Relaxed structures from a DFT study of the aqueous equilibrium [Pb(C3H4N2)(H2O)5]²⁺ ⇌ [Pb(C3H4N2)(OH)(H2O)2]⁺ + 2 H2O + H⁺; ligand, in any protonation state: pyrazole

They can include metastable forms and fragments. Learned potentials proposed many of the starting structures.

A dissolved species (3 C, 14 H, 2 N, 5 O and 1 Pb atoms, charge +2, singlet), relaxed in B3LYP-D4 in a continuum of water:
25
pbc="F F F"
Pb 1.564 -0.406 0.672
C -2.727 0.746 -0.435
C -2.266 0.781 -1.748
C -0.903 0.443 -1.66
N -0.566 0.22 -0.385
N -1.68 0.407 0.342
H -3.708 0.935 -0.004
H -2.837 1.017 -2.642
H -0.159 0.349 -2.448
O -0.252 -0.187 2.693
O 0.064 -2.703 0.716
O 2.509 1.081 -1.269
O 1.602 -1.869 -1.547
O 1.341 2.133 1.482
H 2.171 0.786 -2.13
H 2.086 2.666 1.159
H 1.062 -2.602 -1.199
H -0.364 -1.007 3.2
H 0.329 -3.321 1.415
H 2.197 1.996 -1.179
H -1.624 0.284 1.358
H 2.475 -2.257 -1.716
H 0.012 0.484 3.344
H 0.554 2.56 1.105
H -0.879 -2.536 0.875

A dissolved species (3 C, 10 H, 2 N, 3 O and 1 Pb atoms, charge +2, singlet), relaxed in B3LYP-D4 in a continuum of water:
19
pbc="F F F"
Pb -1.334 0.815 1.5
C 1.315 -0.46 -2
C 0.71 0.593 -2.68
C -0.177 1.162 -1.748
N -0.111 0.498 -0.587
N 0.796 -0.478 -0.756
H 2.065 -1.187 -2.305
H 0.887 0.903 -3.707
H -0.854 2.008 -1.857
O 0.952 1.876 2.058
O 0.105 -1.165 1.969
O -2.558 -1.231 0.469
H -3.524 -1.144 0.526
H -0.413 -1.97 2.143
H 1.128 1.896 3.014
H 0.683 -1.05 2.742
H 0.994 -1.111 0.021
H 1.707 1.398 1.674
H -2.372 -1.354 -0.476

A dissolved species (3 C, 12 H, 2 N, 4 O and 1 Pb atoms, charge +2, singlet), relaxed in B3LYP-D4 in a continuum of water:
22
pbc="F F F"
Pb -1.069 -1.36 -0.11
C 1.489 2.255 -1.443
C 1.339 1.736 -2.725
C 0.566 0.572 -2.553
N 0.271 0.4 -1.26
N 0.837 1.425 -0.603
H 2.004 3.139 -1.072
H 1.734 2.143 -3.653
H 0.212 -0.143 -3.295
O 1.351 -2.101 0.394
O -0.335 0.196 1.724
O -2.746 0.668 -0.171
O -0.739 -2.866 2.228
H 0.723 1.485 0.41
H 1.978 -1.368 0.508
H 1.24 -2.488 1.28
H -1.087 0.582 2.204
H 0.196 -0.263 2.396
H -3.407 0.621 0.539
H -2.299 1.52 -0.039
H -1.08 -2.422 3.021
H -1.178 -3.731 2.22

A dissolved species (3 C, 8 H, 2 N, 2 O and 1 Pb atoms, charge +2, singlet), relaxed in B3LYP-D4 in a continuum of water:
16
pbc="F F F"
Pb -0.066 -0.296 -2.416
C -0.804 0.662 1.986
C -1.07 1.948 1.523
C -0.915 1.869 0.129
N -0.578 0.621 -0.225
N -0.515 -0.095 0.91
H -0.801 0.237 2.988
H -1.338 2.82 2.115
H -1.025 2.642 -0.63
O -0.032 -2.289 -0.919
O 2.253 -0.166 -1.582
H 2.328 -0.335 -0.627
H 0.772 -2.824 -1.032
H 2.846 -0.81 -2.006
H -0.281 -1.088 0.861
H -0.775 -2.898 -1.074

A dissolved species (3 C, 14 H, 2 N, 5 O and 1 Pb atoms, charge +2, singlet), relaxed in B3LYP-D4 in a continuum of water:
25
pbc="F F F"
Pb 0.699 1.299 0.926
C -0.871 -1.711 -2.134
C -1.587 -2.257 -1.072
C -1.259 -1.452 0.034
N -0.406 -0.489 -0.335
N -0.182 -0.66 -1.648
H -0.804 -1.99 -3.184
H -2.252 -3.116 -1.097
H -1.594 -1.52 1.067
O 1.578 1.548 -1.63
O -1.132 2.593 -0.504
O -1.578 1.256 2.286
O 2.746 -0.393 0.413
O 0.537 -0.656 2.793
H 0.765 -1.521 2.414
H -1.061 3.555 -0.397
H 2.541 1.446 -1.702
H -2.357 1.143 1.718
H 2.41 -1.272 0.175
H 0.456 -0.014 -2.123
H 1.381 2.414 -2.023
H 3.256 -0.542 1.225
H -1.486 0.412 2.76
H 1.195 -0.513 3.492
H -0.996 2.439 -1.453

A dissolved species (3 C, 14 H, 2 N, 5 O and 1 Pb atoms, charge +2, singlet), relaxed in B3LYP-D4 in a continuum of water:
25
pbc="F F F"
Pb 1.078 0.814 -1.049
C -2.408 -1.063 1.244
C -1.46 -1.948 1.749
C -0.239 -1.524 1.193
N -0.437 -0.457 0.409
N -1.753 -0.194 0.45
H -3.484 -0.99 1.39
H -1.629 -2.783 2.424
H 0.76 -1.935 1.318
O 0.494 2.655 0.915
O 2.642 0.143 0.991
O -0.425 -0.367 -2.885
O -1.343 2.076 -1.172
O 1.991 -1.639 -1.4
H -1.598 2.468 -2.022
H 2.562 -1.69 -2.184
H 1.248 3.233 1.112
H 2.355 0.593 1.802
H -1.36 -0.359 -2.625
H -2.111 0.6 -0.089
H 2.58 -1.821 -0.65
H 0.301 2.208 1.754
H -0.187 -1.308 -2.923
H 3.545 0.464 0.837
H -1.122 2.822 -0.587

A dissolved species with 12 outer waters (3 C, 36 H, 2 N, 16 O and 1 Pb atoms, charge +2, singlet), relaxed in B3LYP-D4 in a continuum of water:
58
pbc="F F F"
Pb -0.267 -0.518 -1.109
C 3.147 2.535 -2.161
C 2.878 2.155 -3.471
C 1.794 1.259 -3.367
N 1.432 1.111 -2.089
N 2.262 1.886 -1.376
H 3.889 3.207 -1.736
H 3.392 2.479 -4.372
H 1.265 0.718 -4.15
O 1.902 -1.331 0.108
O 0.015 1.174 0.68
O -1.989 1.322 -1.733
O -1.442 -1.915 0.89
H 2.169 1.936 -0.364
H 2.731 -1.067 -0.365
H 1.926 -0.949 1.018
H -0.827 1.279 1.201
H 0.675 0.837 1.34
H -2.751 1.204 -1.111
H -1.576 2.177 -1.471
H -1.251 -1.616 1.809
H -1.154 -2.86 0.82
O -2.255 1.382 2.117
H -2.968 1.242 1.434
H -2.432 2.243 2.525
O 4.012 -0.918 -1.576
H 3.49 -1.407 -2.258
H 4.777 -1.484 -1.393
O -6.418 2.135 -0.087
H -6.45 2.803 -0.791
H -6.668 2.618 0.717
O 2.316 -2.348 -3.234
H 1.958 -2.919 -2.517
H 1.581 -1.766 -3.482
O -3.96 0.889 0.108
H -4.126 -0.087 0.126
H -4.84 1.331 0.043
O -4.094 -1.818 0.278
H -4.198 -2.266 -0.574
H -3.132 -1.909 0.503
O -0.725 -4.496 0.421
H 0.121 -4.355 -0.07
H -0.484 -5.033 1.192
O 1.562 -3.803 -0.933
H 1.738 -2.98 -0.41
H 2.304 -4.396 -0.741
O 3.295 1.108 4.254
H 3.405 2.056 4.078
H 4.195 0.747 4.206
O 1.558 -0.103 2.5
H 0.757 -0.375 3.001
H 2.177 0.33 3.135
O -0.642 3.536 -0.695
H -0.188 2.865 -0.144
H 0.044 3.884 -1.284
O -0.998 -0.725 3.338
H -1.393 -1.058 4.158
H -1.538 0.054 3.065

A dissolved species with 12 outer waters (3 C, 34 H, 2 N, 15 O and 1 Pb atoms, charge +2, singlet), relaxed in B3LYP-D4 in a continuum of water:
55
pbc="F F F"
Pb -1.791 0.731 1.309
C -0.11 3.006 -2.266
C -1.084 3.965 -2.004
C -1.754 3.496 -0.858
N -1.219 2.337 -0.458
N -0.229 2.056 -1.317
H 0.645 2.93 -3.045
H -1.282 4.875 -2.565
H -2.587 3.933 -0.311
O -0.022 2.182 2.44
O 0.118 -0.288 0.188
O -3.286 0.077 -0.661
H -3.629 -0.833 -0.5
H -0.074 -1.133 -0.289
H 0.486 1.662 3.106
H 0.847 -0.491 0.834
H 0.3 1.191 -1.176
H 0.661 2.583 1.843
H -2.858 0.053 -1.55
O -2.16 -0.114 -3.159
H -1.18 -0.22 -3.243
H -2.441 0.447 -3.897
O -1.731 -3.116 1.25
H -1.499 -2.423 1.887
H -1.163 -2.937 0.466
O 1.943 3.292 0.893
H 2.65 2.605 0.927
H 1.712 3.373 -0.044
O 3.842 2.135 3.953
H 4.616 1.812 4.437
H 3.995 1.874 3.015
O 2.106 -0.747 1.927
H 2.389 -1.663 2.068
H 1.876 -0.383 2.819
O 1.555 0.687 4.151
H 2.398 1.205 4.237
H 1.313 0.396 5.043
O -2.659 -2.825 -2.58
H -3.268 -2.794 -1.811
H -2.627 -1.9 -2.907
O 3.804 1.315 1.309
H 3.297 0.475 1.424
H 4.554 1.107 0.732
O -4.002 -2.527 -0.142
H -3.278 -2.795 0.477
H -4.831 -2.857 0.234
O -0.346 -2.599 -1.156
H -1.159 -2.776 -1.699
H 0.246 -3.385 -1.237
O 0.478 -0.812 -3.211
H 0.353 -1.443 -2.468
H 1.15 -0.186 -2.9
O 1.303 -4.775 -1.358
H 2.2 -4.548 -1.649
H 1.429 -5.228 -0.509

A dissolved species with 12 outer waters (3 C, 38 H, 2 N, 17 O and 1 Pb atoms, charge +2, singlet), relaxed in B3LYP-D4 in a continuum of water:
61
pbc="F F F"
Pb 0.175 -0.477 -0.229
C -4.178 -0.229 1.157
C -4.507 -0.819 -0.061
C -3.274 -1.029 -0.705
N -2.273 -0.597 0.07
N -2.836 -0.117 1.189
H -4.792 0.111 1.988
H -5.501 -1.062 -0.43
H -3.065 -1.468 -1.677
O -0.113 2.179 -0.588
O -0.718 0 -2.741
O -0.369 0.536 2.195
O 0.505 -2.524 1.489
O -0.312 -2.855 -1.414
H -2.208 0.258 1.913
H -0.061 2.657 0.27
H -0.979 2.359 -1.015
H 0.157 0.207 -3.146
H -1.245 0.826 -2.706
H -0.024 1.463 2.194
H 0.195 0.035 2.83
H 0.627 -2.181 2.4
H -0.305 -3.076 1.463
H -0.889 -2.782 -2.21
H -0.821 -3.366 -0.749
O 2.332 -2.369 -2.312
H 1.428 -2.661 -2.075
H 2.215 -1.471 -2.696
O 1.344 -1.022 3.632
H 2.199 -0.785 3.176
H 1.532 -1.079 4.58
O -1.741 -3.948 0.737
H -2.605 -3.51 0.799
H -1.914 -4.886 0.913
O 3.143 2.134 1.064
H 3.942 2.663 1.212
H 2.99 2.154 0.088
O 0.521 5.219 3.551
H 0.121 5.014 4.41
H -0.016 5.948 3.201
O -2.397 2.156 -2.111
H -2.715 2.886 -2.666
H -3.194 1.766 -1.716
O 3.08 -2.518 0.372
H 2.192 -2.699 0.746
H 2.911 -2.391 -0.59
O 1.923 0.191 -3.407
H 2.205 0.93 -2.811
H 2.304 0.386 -4.276
O 2.385 2.182 -1.592
H 1.433 2.287 -1.332
H 2.636 3.021 -2.009
O 3.496 -0.423 2.133
H 3.408 -1.092 1.412
H 3.368 0.455 1.709
O -1.781 -2.302 -3.68
H -1.341 -2.579 -4.498
H -1.444 -1.391 -3.495
O 0.649 3.027 1.876
H 0.602 3.81 2.472
H 1.601 2.845 1.698

A dissolved species (3 C, 9 H, 2 N, 3 O and 1 Pb atoms, charge +1, singlet), relaxed in B3LYP-D4 in a continuum of water:
18
pbc="F F F"
Pb 0.127 0.805 2.113
C -0.184 -0.956 -2.028
C 0.893 -0.173 -2.441
C 1.252 0.574 -1.303
N 0.447 0.263 -0.28
N -0.413 -0.66 -0.733
H -0.792 -1.689 -2.555
H 1.351 -0.149 -3.426
H 2.043 1.312 -1.176
O -1.435 -0.784 1.781
O 1.58 -1.386 2.279
O -1.753 2.362 1.076
H -1.102 -1.011 -0.043
H -2.307 -0.429 2.011
H 2.51 -1.207 2.063
H 1.292 -2.031 1.612
H -2.119 1.95 0.276
H -1.39 3.209 0.772

A dissolved species (3 C, 7 H, 2 N, 2 O and 1 Pb atoms, charge +1, singlet), relaxed in B3LYP-D4 in a continuum of water:
15
pbc="F F F"
Pb -2.482 -0.086 -0.573
C 1.636 0.627 1.152
C 1.573 -0.644 1.721
C 0.31 -1.141 1.353
N -0.341 -0.233 0.616
N 0.473 0.827 0.503
H 2.413 1.389 1.164
H 2.336 -1.138 2.318
H -0.156 -2.099 1.582
O -1.115 -0.997 -2.485
O -1.477 1.833 -1.114
H 0.123 1.626 -0.045
H -0.254 -0.549 -2.534
H -0.904 -1.94 -2.379
H -2.135 2.527 -1.28

A dissolved species (3 C, 13 H, 2 N, 5 O and 1 Pb atoms, charge +1, singlet), relaxed in B3LYP-D4 in a continuum of water:
24
pbc="F F F"
Pb 0.957 -0.695 -1.17
C -2.041 0.78 1.737
C -1.13 1.791 2.086
C -0.025 1.548 1.263
N -0.282 0.473 0.492
N -1.52 -0.006 0.778
H -3.04 0.585 2.129
H -1.253 2.581 2.825
H 0.921 2.081 1.184
O 2.123 -1.619 1.088
O 2.721 1.13 -0.648
O -0.49 -2.559 0.484
O -1.746 -0.64 -1.905
O 0.186 1.411 -2.591
H -1.121 -1.822 0.682
H 0.629 1.463 -3.453
H -2.091 -1.515 -2.141
H 2.903 -2.166 0.903
H 3.229 0.887 0.143
H 1.396 -2.254 1.235
H -1.996 -0.503 -0.957
H -0.71 1.083 -2.788
H 3.379 1.181 -1.361
H -0.997 -3.216 -0.016

A dissolved species (3 C, 5 H, 2 N, 1 O and 1 Pb atoms, charge +1, singlet), relaxed in B3LYP-D4 in a continuum of water:
12
pbc="F F F"
Pb -1.689 -0.927 -2.209
C 1.416 -0.294 -0.684
C 1.925 0.219 0.522
C 0.799 0.543 1.277
N -0.278 0.228 0.535
N 0.076 -0.28 -0.656
H 1.943 -0.668 -1.56
H 2.967 0.34 0.807
H 0.692 0.968 2.273
O -2.805 -0.2 -0.452
H -1.282 0.315 0.736
H -3.765 -0.242 -0.59

A dissolved species (3 C, 9 H, 2 N, 3 O and 1 Pb atoms, charge +1, singlet), relaxed in B3LYP-D4 in a continuum of water:
18
pbc="F F F"
Pb -0.95 -1.62 -1.272
C 0.991 1.526 1.309
C 1.177 2.331 0.187
C 0.637 1.59 -0.882
N 0.161 0.423 -0.432
N 0.38 0.4 0.89
H 1.245 1.673 2.357
H 1.638 3.315 0.149
H 0.57 1.84 -1.94
O -0.661 -2.111 0.909
O -3.064 -0.354 -0.293
O 1.561 -2.441 -1.223
H 2.154 -1.804 -1.654
H -1.522 -2.315 1.307
H -2.792 0.216 0.445
H -3.453 0.253 -0.943
H 0.072 -0.458 1.383
H 1.857 -2.466 -0.298

A dissolved species (3 C, 11 H, 2 N, 4 O and 1 Pb atoms, charge +1, singlet), relaxed in B3LYP-D4 in a continuum of water:
21
pbc="F F F"
Pb 1.54 -0.974 0.654
C -2.337 0.52 -0.873
C -1.717 1.762 -1.088
C -0.394 1.553 -0.682
N -0.263 0.279 -0.264
N -1.453 -0.364 -0.376
H -3.372 0.225 -1.051
H -2.16 2.676 -1.48
H 0.454 2.237 -0.669
O 1.636 1.259 2.026
O 0.134 -2.559 -0.953
O -0.669 -1.562 2.008
O 2.705 0.146 -1.414
H -0.059 -3.409 -0.527
H -1.271 -1.312 1.265
H 0.746 1.632 2.142
H 1.965 1.111 2.928
H 3.647 0.312 -1.25
H -0.695 -2.025 -0.865
H 2.335 1.013 -1.648
H -0.773 -2.52 2.116

A dissolved species (3 C, 9 H, 2 N, 3 O and 1 Pb atoms, charge +1, singlet), relaxed in B3LYP-D4 in a continuum of water:
18
pbc="F F F"
Pb -1.433 -0.028 1.597
C 1.664 0.286 -1.529
C 1.997 1.548 -1.003
C 1.099 1.721 0.054
N 0.303 0.633 0.128
N 0.645 -0.25 -0.837
H 2.109 -0.254 -2.366
H 2.773 2.232 -1.34
H 0.981 2.549 0.753
O -1.121 -1.924 0.05
O -2.842 0.833 -0.436
O 0.626 -1.252 2.649
H -1.896 -2.031 -0.525
H -0.397 -1.477 -0.52
H -3.7 0.385 -0.515
H -2.391 0.66 -1.279
H 1.217 -1.594 1.957
H 0.368 -2.035 3.163

A dissolved species (3 C, 11 H, 2 N, 4 O and 1 Pb atoms, charge +1, singlet), relaxed in B3LYP-D4 in a continuum of water:
21
pbc="F F F"
Pb -0.108 -0.946 1.623
C 0.179 2.012 -1.667
C 0.498 0.941 -2.522
C 0.448 -0.181 -1.69
N 0.119 0.217 -0.441
N -0.045 1.559 -0.422
H 0.103 3.076 -1.891
H 0.732 0.976 -3.584
H 0.629 -1.232 -1.914
O -0.363 1.584 2.173
O -0.384 -2.965 -0.066
O -2.614 -0.543 0.948
O 2.53 -0.882 1.233
H 2.754 -0.159 0.624
H -0.875 -3.682 0.366
H 0.421 1.917 2.636
H -2.69 0.296 0.464
H -0.923 -2.726 -0.838
H 3.026 -0.686 2.044
H -3.188 -0.434 1.724
H -0.25 1.858 1.2

A dissolved species with 12 outer waters (3 C, 33 H, 2 N, 15 O and 1 Pb atoms, charge +1, singlet), relaxed in B3LYP-D4 in a continuum of water:
54
pbc="F F F"
Pb 1.385 0.725 1.957
C 1.469 -0.628 -2.491
C 1.789 0.709 -2.709
C 1.872 1.267 -1.42
N 1.622 0.334 -0.494
N 1.375 -0.808 -1.158
H 1.306 -1.455 -3.18
H 1.939 1.208 -3.663
H 2.088 2.291 -1.12
O -0.482 -0.562 2.023
O 2.573 -1.57 1.963
O -0.432 2.343 0.951
H 1.196 -1.695 -0.644
H -1.095 -0.204 1.361
H 3.362 -1.382 1.403
H 2.038 -2.211 1.432
H -0.795 1.835 0.186
H -0.024 3.164 0.571
O 1.99 -5.615 -0.497
H 2.163 -5.657 -1.451
H 2.845 -5.823 -0.087
O 4.594 -0.863 0.203
H 5.416 -0.504 0.573
H 4.175 -0.109 -0.242
O 1.04 -3.147 0.324
H 1.362 -4.03 0.03
H 0.163 -3.278 0.766
O -3.798 0.412 0.575
H -4.652 0.761 0.28
H -3.498 1.01 1.315
O -1.713 0.196 4.244
H -2.327 -0.503 4.512
H -1.236 -0.163 3.436
O -1.256 -3.088 1.769
H -2.101 -2.943 1.287
H -0.941 -2.156 1.949
O 0.515 4.219 -2.816
H -0.195 3.543 -2.964
H 1.325 3.804 -3.149
O -1.615 0.789 -0.995
H -2.467 0.611 -0.52
H -1.201 -0.077 -1.125
O -2.775 2.054 2.467
H -1.945 2.282 1.992
H -2.479 1.447 3.186
O -1.524 2.439 -3.176
H -1.398 1.886 -3.961
H -1.58 1.804 -2.421
O -3.662 -2.374 0.501
H -3.712 -1.392 0.56
H -3.685 -2.566 -0.448
O 0.689 4.58 -0.11
H 0.668 4.461 -1.094
H 1.63 4.627 0.118

A dissolved species with 12 outer waters (3 C, 31 H, 2 N, 14 O and 1 Pb atoms, charge +1, singlet), relaxed in B3LYP-D4 in a continuum of water:
51
pbc="F F F"
Pb -0.905 -1.26 2.315
C 3.125 1.091 2.445
C 3.608 -0.192 2.681
C 2.455 -0.994 2.766
N 1.355 -0.248 2.592
N 1.78 1.011 2.402
H 3.631 2.044 2.306
H 4.645 -0.501 2.78
H 2.365 -2.066 2.935
O 0.046 -1.961 0.192
O -1.553 0.536 1.148
H 1.137 1.791 2.207
H 0.777 -1.366 -0.132
H 0.398 -2.895 0.204
H -2.058 1.139 1.738
O -1.648 1.538 -2.695
H -2.294 1.057 -2.107
H -2.152 2.243 -3.129
O 0.723 -4.545 0.095
H 1.623 -4.729 -0.212
H 0.133 -4.78 -0.667
O 1.836 -0.212 -0.775
H 2.627 -0.044 -0.242
H 1.251 0.593 -0.679
O -0.707 -0.787 -3.95
H -0.994 0.092 -3.617
H 0.268 -0.816 -3.8
O -1.752 -2.276 -1.896
H -1.113 -2.115 -1.162
H -1.365 -1.793 -2.671
O -1.09 -4.943 -1.926
H -1.372 -3.998 -2.025
H -0.705 -5.185 -2.781
O 2.002 -0.976 -3.396
H 2.557 -0.351 -3.886
H 2.03 -0.666 -2.458
O 0.06 1.761 -0.492
H -0.572 1.29 0.145
H -0.455 1.853 -1.323
O -3.121 0.041 -0.985
H -2.576 0.205 -0.164
H -2.799 -0.827 -1.311
O -1.686 4.601 2.503
H -0.83 4.258 2.142
H -1.452 5.04 3.335
O -3.037 2.243 2.861
H -2.603 3.127 2.761
H -3.932 2.365 2.512
O 0.591 3.492 1.483
H 1.334 4.089 1.309
H 0.415 3.021 0.626

A dissolved species with 12 outer waters (3 C, 35 H, 2 N, 16 O and 1 Pb atoms, charge +1, singlet), relaxed in B3LYP-D4 in a continuum of water:
57
pbc="F F F"
Pb 1.121 1.676 0.428
C 0.226 0.058 -3.877
C 1.382 0.781 -4.156
C 1.848 1.202 -2.895
N 1.033 0.765 -1.928
N 0.055 0.077 -2.539
H -0.475 -0.466 -4.524
H 1.828 0.969 -5.13
H 2.723 1.802 -2.644
O -0.535 0.278 1.087
O 2.387 -0.51 0.762
O -1.031 2.9 -0.578
H -0.695 -0.377 -1.974
H -1.249 0.823 1.455
H 3.221 -0.438 0.236
H 1.898 -1.24 0.308
H -1.839 2.327 -0.598
H -0.879 3.201 -1.506
O 0.38 2.479 3.304
H -0.209 3.14 2.869
H 0.993 2.996 3.848
O -3.096 1.836 2.384
H -2.586 2.67 2.298
H -2.62 1.33 3.083
O 4.586 -0.564 -0.901
H 4.404 -1.512 -1.118
H 4.345 -0.074 -1.702
O -0.617 3.642 -3.197
H -0.217 4.518 -3.309
H 0.01 3.032 -3.621
O -3.316 1.357 -0.369
H -3.31 1.419 0.614
H -3.001 0.449 -0.56
O 1.242 -2.576 -0.671
H 0.896 -2.206 -1.497
H 0.449 -2.961 -0.21
O -0.971 -3.374 0.64
H -0.847 -2.895 1.493
H -1.129 -4.319 0.866
O -1.397 4.015 1.871
H -1.571 4.966 1.926
H -1.251 3.807 0.916
O -1.444 0.599 4.304
H -1.15 -0.252 3.918
H -0.737 1.236 4.049
O -0.469 -1.676 2.8
H -0.408 -0.92 2.129
H 0.441 -1.834 3.092
O -1.8 -0.999 -0.778
H -1.293 -0.526 -0.037
H -1.751 -1.938 -0.517
O 3.879 -3.203 -1.207
H 3.939 -3.603 -2.088
H 2.913 -3.113 -1.03
O -1.437 -6.058 1.152
H -0.691 -6.514 1.571
H -2.181 -6.202 1.758
